Relaxed structures: Au(001) on S-ended Ti2SC(0001) (211 MAX structure)

The metal film is strained to fit the substrate, and the learned potential PET-MAD placed it. DFT then relaxed the substrate's upper half and the film's two nearest planes, with the rest of the film rigid.

The substrate's slab alone (18 C, 18 S and 36 Ti atoms), relaxed in r2SCAN+rVV10:
72
Lattice="4.7932 -2.7673 0 4.7932 13.8367 0 0 0 29.3224" pbc="T T F"
Ti 3.195 -1.845 5.5
Ti 1.597 0.923 5.5
Ti 4.793 0.923 5.5
Ti 3.195 3.69 5.5
Ti 6.39 3.69 5.5
Ti 4.793 6.458 5.5
Ti 7.988 6.458 5.5
Ti 6.39 9.225 5.5
Ti 4.793 11.992 5.5
C 0 0 6.503
C 3.195 0 6.503
C 1.598 2.768 6.503
C 4.793 2.768 6.503
C 3.195 5.535 6.503
C 6.391 5.535 6.503
C 4.793 8.302 6.503
C 7.989 8.302 6.503
C 6.391 11.07 6.503
Ti 1.598 -0.922 7.686
Ti 4.793 -0.922 7.686
Ti 3.196 1.845 7.686
Ti 1.598 4.612 7.686
Ti 4.793 4.612 7.686
Ti 3.196 7.38 7.686
Ti 6.391 7.38 7.686
Ti 4.793 10.147 7.686
Ti 7.989 10.147 7.686
S 3.195 -1.845 9.363
S 1.598 0.922 9.363
S 4.793 0.922 9.363
S 3.195 3.69 9.363
S 6.391 3.69 9.363
S 4.793 6.457 9.363
S 3.195 9.224 9.363
S 6.391 9.224 9.363
S 4.793 11.992 9.363
Ti 1.598 -0.922 11.053
Ti 4.793 -0.922 11.053
Ti 3.195 1.845 11.053
Ti 1.598 4.612 11.053
Ti 4.793 4.612 11.053
Ti 3.195 7.38 11.053
Ti 6.391 7.38 11.053
Ti 4.793 10.147 11.053
Ti 7.989 10.147 11.053
C 0 0 12.146
C 3.195 0 12.146
C 1.597 2.767 12.146
C 4.793 2.767 12.146
C 3.195 5.535 12.146
C 6.391 5.535 12.146
C 4.793 8.302 12.146
C 7.988 8.302 12.146
C 6.391 11.069 12.146
Ti 3.194 -1.845 13.4
Ti 1.597 0.922 13.4
Ti 4.792 0.922 13.4
Ti 3.194 3.69 13.4
Ti 6.39 3.69 13.4
Ti 4.792 6.457 13.4
Ti 7.988 6.457 13.4
Ti 6.39 9.224 13.4
Ti 4.792 11.992 13.4
S 1.597 -0.922 14.904
S 4.793 -0.922 14.904
S 3.195 1.845 14.904
S 1.597 4.612 14.904
S 4.793 4.612 14.904
S 3.195 7.38 14.904
S 6.39 7.38 14.904
S 4.793 10.147 14.904
S 7.988 10.147 14.904

The strained film alone (40 Au atoms), relaxed in r2SCAN+rVV10:
40
Lattice="4.7932 -2.7673 0 4.7932 13.8367 0 0 0 29.3224" pbc="T T F"
Au 4.333 -1.82 17.027
Au 1.936 -0.436 17.027
Au 5.771 0.67 17.027
Au 3.374 2.054 17.027
Au 4.812 4.545 17.027
Au 2.416 5.928 17.027
Au 6.25 7.035 17.027
Au 3.854 8.419 17.027
Au 7.688 9.526 17.027
Au 5.291 10.91 17.027
Au 3.854 0.118 19.158
Au 1.457 1.502 19.158
Au 5.292 2.609 19.158
Au 2.895 3.992 19.158
Au 6.73 5.099 19.158
Au 4.333 6.483 19.158
Au 8.168 7.59 19.158
Au 5.771 8.974 19.158
Au 7.209 11.464 19.158
Au 4.812 12.848 19.158
Au 4.336 -1.815 21.303
Au 1.94 -0.431 21.303
Au 5.774 0.676 21.303
Au 3.377 2.059 21.303
Au 4.815 4.55 21.303
Au 2.419 5.933 21.303
Au 6.253 7.04 21.303
Au 3.857 8.424 21.303
Au 7.691 9.531 21.303
Au 5.295 10.915 21.303
Au 3.857 0.122 23.354
Au 1.46 1.506 23.354
Au 5.295 2.613 23.354
Au 2.898 3.996 23.354
Au 6.733 5.103 23.354
Au 4.336 6.487 23.354
Au 8.171 7.594 23.354
Au 5.774 8.978 23.354
Au 7.212 11.468 23.354
Au 4.815 12.852 23.354
